Relaxed structures: Pm-3n V3Sb(100) on Immm K2PtS2(001)

2 cells of V3Sb(100) on 2 of K2PtS2(001), with [01-1] along [010]; the film is strained by +4.2% and +1.9% in the plane and −1.4% along its normal. The learned potential PET-MAD placed the film on the substrate, for up to three pairs of terminations. DFT then relaxed up to 6 Å on each side of the interface, with the rest of the substrate held and the rest of the film rigid, and the same atoms of each slab alone.

The interface (20 K, 10 Pt, 20 S, 10 Sb and 30 V atoms), relaxed in r2SCAN+rVV10:
90
Lattice="0 7.0572 0 -7.2203 0 0 0 0 48" pbc="T T F"
K -5.413 3.534 6.906
K -1.803 3.534 6.906
Pt -5.419 0.002 8.425
Pt -1.809 0.002 8.425
S -3.614 1.531 8.43
S -0.004 1.531 8.43
S -3.614 5.529 8.433
S -0.004 5.529 8.433
K -5.421 3.529 10.319
K -1.811 3.529 10.319
K -7.219 0 11.314
K -3.609 0 11.314
S -5.415 1.993 13.134
S -1.805 1.993 13.134
Pt -3.61 3.529 13.134
Pt 0 3.529 13.134
S -5.415 5.064 13.134
S -1.805 5.064 13.134
K -3.61 0 14.925
K 0 0 14.925
K -5.415 3.529 15.996
K -1.805 3.529 15.996
Pt -5.415 0 17.787
Pt -1.805 0 17.787
S -3.61 1.536 17.787
S 0 1.536 17.787
S -3.61 5.522 17.787
S 0 5.522 17.787
K -5.415 3.529 19.578
K -1.805 3.529 19.578
K -3.61 0 20.65
K 0 0 20.65
S -5.415 1.993 22.441
S -1.805 1.993 22.441
Pt -3.61 3.529 22.441
Pt 0 3.529 22.441
S -5.415 5.064 22.441
S -1.805 5.064 22.441
K 0 0.007 24.147
K -3.608 7.048 24.364
K -5.381 3.5 25.278
K -1.83 3.535 25.281
S -7.165 5.556 26.834
S -0.036 1.5 26.88
Pt -5.412 0.039 27.188
Pt -1.785 7.011 27.181
S -3.665 5.544 27.423
S -3.531 1.486 27.52
K -5.594 3.343 28.569
K -1.597 3.76 28.565
V -4.394 6.222 29.913
V -2.752 0.927 29.957
Sb -7.204 0.029 31.099
Sb -3.592 3.556 31.266
V -4.558 0.947 31.511
V -2.631 6.163 31.505
V -6.398 2.698 31.585
V -0.786 4.415 31.586
V -1.719 1.843 32.424
V -5.483 5.255 32.406
V -6.275 0.914 33.709
V -4.566 2.651 33.746
V -0.926 6.174 33.699
Sb -3.601 0.015 33.807
V -2.636 4.44 33.759
Sb -7.211 3.545 33.896
V -1.8 1.774 34.941
V -5.404 5.312 34.939
Sb -7.209 0.015 36.173
V -4.537 0.907 36.173
V -6.276 2.654 36.172
Sb -3.599 3.543 36.173
V -0.927 4.436 36.173
V -2.665 6.182 36.172
V -1.802 1.773 37.401
V -5.412 5.301 37.401
Sb -3.61 0.012 38.516
Sb 0 3.541 38.516
V -6.302 0.891 38.635
V -4.526 2.666 38.617
V -2.692 4.42 38.635
V -0.916 6.194 38.617
V -1.804 1.773 39.837
V -5.414 5.301 39.837
V -4.625 0.949 40.762
V -6.225 2.562 40.751
V -1.015 4.478 40.762
V -2.615 6.09 40.751
Sb -3.619 3.522 41.196
Sb -0.009 7.051 41.196

The strained slab of Pm-3n V3Sb(100) alone (10 Sb and 30 V atoms), relaxed in r2SCAN+rVV10:
40
Lattice="0 7.0572 0 -7.2203 0 0 0 0 24" pbc="T T F"
V -2.518 0.974 6.497
V -4.62 5.984 6.498
Sb -3.57 3.479 7.366
Sb -7.179 7.007 7.358
V -6.346 2.685 7.702
V -0.793 4.272 7.703
V -4.515 0.867 7.809
V -2.624 6.09 7.809
V -1.732 1.747 8.668
V -5.407 5.211 8.668
V -6.244 0.816 9.957
V -4.513 2.618 9.959
V -2.626 4.341 9.958
V -0.894 6.143 9.959
Sb -7.18 3.479 10.078
Sb -3.57 7.007 10.09
V -1.764 1.704 11.19
V -5.375 5.251 11.191
V -4.501 0.845 12.407
V -6.24 2.591 12.406
Sb -3.563 3.481 12.407
V -0.891 4.374 12.407
V -2.63 6.12 12.406
Sb -7.174 7.01 12.407
V -1.766 1.711 13.636
V -5.376 5.239 13.636
Sb -7.185 3.479 14.75
Sb -3.575 7.007 14.75
V -6.266 0.829 14.869
V -4.49 2.604 14.852
V -2.656 4.357 14.869
V -0.88 6.132 14.852
V -1.768 1.71 16.071
V -5.378 5.239 16.071
V -4.59 0.887 16.996
V -6.189 2.5 16.985
V -0.979 4.415 16.996
V -2.579 6.028 16.985
Sb -3.583 3.46 17.43
Sb -7.193 6.989 17.43

The interface (20 K, 10 Pt, 20 S, 10 Sb and 30 V atoms), relaxed in r2SCAN+rVV10:
90
Lattice="0 7.0572 0 -7.2203 0 0 0 0 50.4" pbc="T T F"
K -5.413 3.534 7.603
K -1.803 3.534 7.603
Pt -5.419 0.002 9.121
Pt -1.809 0.002 9.121
S -3.614 1.531 9.126
S -0.004 1.531 9.126
S -3.614 5.529 9.129
S -0.004 5.529 9.129
K -5.421 3.529 11.015
K -1.811 3.529 11.015
K -7.219 0 12.01
K -3.609 0 12.01
S -5.415 1.993 13.83
S -1.805 1.993 13.83
Pt -3.61 3.529 13.83
Pt 0 3.529 13.83
S -5.415 5.064 13.83
S -1.805 5.064 13.83
K -3.61 0 15.621
K 0 0 15.621
K -5.415 3.529 16.693
K -1.805 3.529 16.693
Pt -5.415 0 18.484
Pt -1.805 0 18.484
S -3.61 1.536 18.484
S 0 1.536 18.484
S -3.61 5.522 18.484
S 0 5.522 18.484
K -5.415 3.529 20.275
K -1.805 3.529 20.275
K -3.61 0 21.346
K 0 0 21.346
S -5.415 1.993 23.137
S -1.805 1.993 23.137
Pt -3.61 3.529 23.137
Pt 0 3.529 23.137
S -5.415 5.064 23.137
S -1.805 5.064 23.137
K -0.001 0.003 24.967
K -3.609 7.054 24.966
K -5.414 3.529 25.946
K -1.804 3.529 25.994
Pt -5.413 0 27.826
Pt -1.804 -0.001 27.837
S -3.603 1.518 27.803
S -0.005 1.512 27.849
S -3.603 5.544 27.847
S -0.004 5.539 27.804
K -5.413 3.527 29.219
K -1.803 3.529 29.486
Sb -3.633 1.76 32.069
Sb -7.189 5.299 32.068
V -1.066 0.752 32.466
V -6.165 2.758 32.526
V -4.661 4.298 32.529
V -2.53 6.313 32.47
V -5.414 0.003 33.422
V -1.802 3.53 33.415
V -2.669 0.89 34.639
V -4.549 2.65 34.628
V -6.275 4.414 34.63
V -0.934 6.174 34.637
Sb -0.009 1.756 34.72
Sb -3.594 5.308 34.719
V -5.412 0.003 35.845
V -1.802 3.531 35.842
V -0.934 0.876 37.068
Sb -3.609 1.767 37.068
V -6.282 2.661 37.069
V -4.544 4.405 37.068
Sb -7.219 5.296 37.068
V -2.672 6.19 37.069
V -5.413 0.002 38.258
V -1.803 3.53 38.258
Sb -7.217 1.767 39.394
Sb -3.607 5.295 39.394
V -2.673 0.871 39.522
V -4.544 2.664 39.521
V -6.283 4.399 39.522
V -0.934 6.193 39.521
V -5.414 0.007 40.733
V -1.804 3.535 40.733
V -0.886 0.927 41.742
V -6.33 2.613 41.742
V -4.496 4.456 41.742
V -2.72 6.142 41.742
Sb -3.607 1.771 42.021
Sb -7.217 5.3 42.021
V -5.43 0.023 42.791
V -1.82 3.552 42.791

The strained slab of Pm-3n V3Sb(100) alone (10 Sb and 30 V atoms), relaxed in r2SCAN+rVV10:
40
Lattice="0 7.0572 0 -7.2203 0 0 0 0 24" pbc="T T F"
Sb -3.614 1.777 6.632
Sb -0.004 5.306 6.632
V -1.075 0.766 7.088
V -6.154 2.789 7.087
V -4.684 4.294 7.088
V -2.544 6.318 7.086
V -5.415 0.009 8.004
V -1.805 3.538 8.004
V -2.673 0.901 9.202
V -4.546 2.647 9.206
V -6.283 4.43 9.202
V -0.936 6.176 9.206
Sb -7.219 1.773 9.302
Sb -3.609 5.302 9.302
V -5.415 0.007 10.418
V -1.805 3.536 10.418
V -0.934 0.879 11.648
Sb -3.609 1.77 11.648
V -6.283 2.664 11.649
V -4.544 4.408 11.648
Sb -7.219 5.299 11.648
V -2.672 6.193 11.649
V -5.413 0.005 12.838
V -1.803 3.533 12.838
Sb -7.218 1.77 13.974
Sb -3.608 5.298 13.974
V -2.673 0.874 14.102
V -4.544 2.667 14.101
V -6.283 4.402 14.102
V -0.934 6.196 14.101
V -5.414 0.01 15.313
V -1.804 3.538 15.313
V -0.886 0.93 16.322
V -6.33 2.616 16.323
V -4.497 4.459 16.322
V -2.72 6.145 16.323
Sb -3.607 1.774 16.601
Sb -7.218 5.303 16.601
V -5.43 0.026 17.371
V -1.82 3.555 17.371
